Relaxed crystal structures

CoCrF7 (C2/m), relaxed in r2SCAN+U+rVV10:
{"group": "C2/m", "cell": {"a": 8.833, "b": 3.768, "c": 12.802, "beta": 97.13}, "sites": [["Co", "4i", 0.0779, 0, 0.1102], ["Cr", "4i", 0.2284, 0, 0.3387], ["F", "4i", 0.8747, 0, 0.0333], ["F", "4i", 0.0329, 0, 0.2532], ["F", "4i", 0.2756, 0, 0.1939], ["F", "4i", 0.1429, 0, 0.4509], ["F", "4i", 0.4181, 0, 0.3829], ["F", "4i", 0.5766, 0, 0.1087], ["F", "4i", 0.7244, 0, 0.3306]]}

CoCrF7 (C2/m), relaxed in HSE06+D3:
{"group": "C2/m", "cell": {"a": 9.245, "b": 3.768, "c": 13.145, "beta": 98.25}, "sites": [["Co", "4i", 0.0748, 0, 0.1085], ["Cr", "4i", 0.2221, 0, 0.3339], ["F", "4i", 0.8813, 0, 0.0306], ["F", "4i", 0.0344, 0, 0.2477], ["F", "4i", 0.2638, 0, 0.1922], ["F", "4i", 0.1421, 0, 0.4414], ["F", "4i", 0.4027, 0, 0.3772], ["F", "4i", 0.5744, 0, 0.1073], ["F", "4i", 0.7184, 0, 0.3273]]}

CoCrF7 (P1), relaxed in r2SCAN+U+rVV10:
{"group": "P1", "cell": {"a": 3.786, "b": 10.6, "c": 10.941, "alpha": 112.07, "beta": 99.53, "gamma": 99.6}, "sites": [["Co", "1a", 0, 0, 0], ["Co", "1a", 0.0084, 0.7862, 0.1941], ["Co", "1a", 0.73, 0.6212, 0.8219], ["Cr", "1a", 0.087, 0.7314, 0.4511], ["Cr", "1a", 0.1818, 0.3056, 0.0364], ["Cr", "1a", 0.4666, 0.3537, 0.5588], ["F", "1a", 0.0071, 0.5655, 0.4437], ["F", "1a", 0.0281, 0.1183, 0.8982], ["F", "1a", 0.0628, 0.9384, 0.1461], ["F", "1a", 0.1311, 0.8809, 0.3943], ["F", "1a", 0.1642, 0.383, 0.9248], ["F", "1a", 0.1719, 0.186, 0.1348], ["F", "1a", 0.2182, 0.8384, 0.6211], ["F", "1a", 0.2329, 0.6273, 0.8254], ["F", "1a", 0.3217, 0.4435, 0.1923], ["F", "1a", 0.375, 0.1821, 0.5351], ["F", "1a", 0.3871, 0.3463, 0.3985], ["F", "1a", 0.501, 0.9939, 0.9971], ["F", "1a", 0.5052, 0.79, 0.192], ["F", "1a", 0.5855, 0.7341, 0.4451], ["F", "1a", 0.5896, 0.4178, 0.7517], ["F", "1a", 0.5942, 0.5597, 0.6297], ["F", "1a", 0.6771, 0.2977, 0.0343], ["F", "1a", 0.8384, 0.8195, 0.8573], ["F", "1a", 0.8469, 0.6531, 0.006], ["F", "1a", 0.9471, 0.6397, 0.2513], ["F", "1a", 0.9736, 0.3608, 0.5664]]}

CoCrF7 (I4/m), relaxed in r2SCAN+U+rVV10:
{"group": "I4/m", "cell": {"a": 15.015, "c": 3.797}, "sites": [["Co", "8h", 0.1645, 0.0673, 0], ["Cr", "8h", 0.3561, 0.138, 0], ["F", "8h", 0.0473, 0.1204, 0], ["F", "8h", 0.2299, 0.1744, 0], ["F", "8h", 0.2911, 0.0302, 0], ["F", "8h", 0.3841, 0.2486, 0], ["F", "8h", 0.4563, 0.0858, 0], ["F", "8h", 0.1628, 0.0666, 0.5], ["F", "8h", 0.35, 0.1372, 0.5]]}

CoCrF7 (I-4), relaxed in r2SCAN+U+rVV10:
{"group": "I-4", "cell": {"a": 15.023, "c": 3.779}, "sites": [["Co", "8g", 0.1651, 0.0671, 0.0011], ["Cr", "8g", 0.3544, 0.1429, 0.0037], ["F", "8g", 0.0513, 0.1168, -0.0168], ["F", "8g", 0.2322, 0.1781, 0.0073], ["F", "8g", 0.288, 0.0317, 0.0072], ["F", "8g", 0.389, 0.2514, 0.0021], ["F", "8g", 0.4512, 0.0844, 0.0017], ["F", "8g", 0.1651, 0.0651, 0.5017], ["F", "8g", 0.3489, 0.1406, 0.5038]]}

NiCrF7 (I4/m), relaxed in r2SCAN+U+rVV10:
{"group": "I4/m", "cell": {"a": 14.902, "c": 3.746}, "sites": [["Ni", "8h", 0.0647, 0.1643, 0], ["Cr", "8h", 0.1408, 0.3521, 0], ["F", "8h", 0.0292, 0.2888, 0], ["F", "8h", 0.0505, 0.8846, 0], ["F", "8h", 0.0826, 0.4502, 0], ["F", "8h", 0.1526, 0.6386, 0], ["F", "8h", 0.1764, 0.2307, 0], ["F", "8h", 0.2498, 0.3854, 0], ["F", "8h", 0.3336, 0.5645, 0]]}

NiGeF7 (I4/m), relaxed in r2SCAN+U+rVV10:
{"group": "I4/m", "cell": {"a": 14.808, "c": 3.729}, "sites": [["Ni", "8h", 0.0643, 0.1645, 0], ["Ge", "8h", 0.1383, 0.3504, 0], ["F", "8h", 0.028, 0.2875, 0], ["F", "8h", 0.0505, 0.885, 0], ["F", "8h", 0.0853, 0.4518, 0], ["F", "8h", 0.1609, 0.6354, 0], ["F", "8h", 0.1749, 0.2294, 0], ["F", "8h", 0.2491, 0.3837, 0], ["F", "8h", 0.3362, 0.563, 0]]}

FeCrF7 (I4/m), relaxed in r2SCAN+U+rVV10:
{"group": "I4/m", "cell": {"a": 15.11, "c": 3.808}, "sites": [["Fe", "8h", 0.1657, 0.0679, 0], ["Cr", "8h", 0.3563, 0.1419, 0], ["F", "8h", 0.0506, 0.1203, 0], ["F", "8h", 0.234, 0.178, 0], ["F", "8h", 0.2913, 0.0326, 0], ["F", "8h", 0.3889, 0.2507, 0], ["F", "8h", 0.4539, 0.0861, 0], ["F", "8h", 0.1643, 0.0657, 0.5], ["F", "8h", 0.3506, 0.1403, 0.5]]}
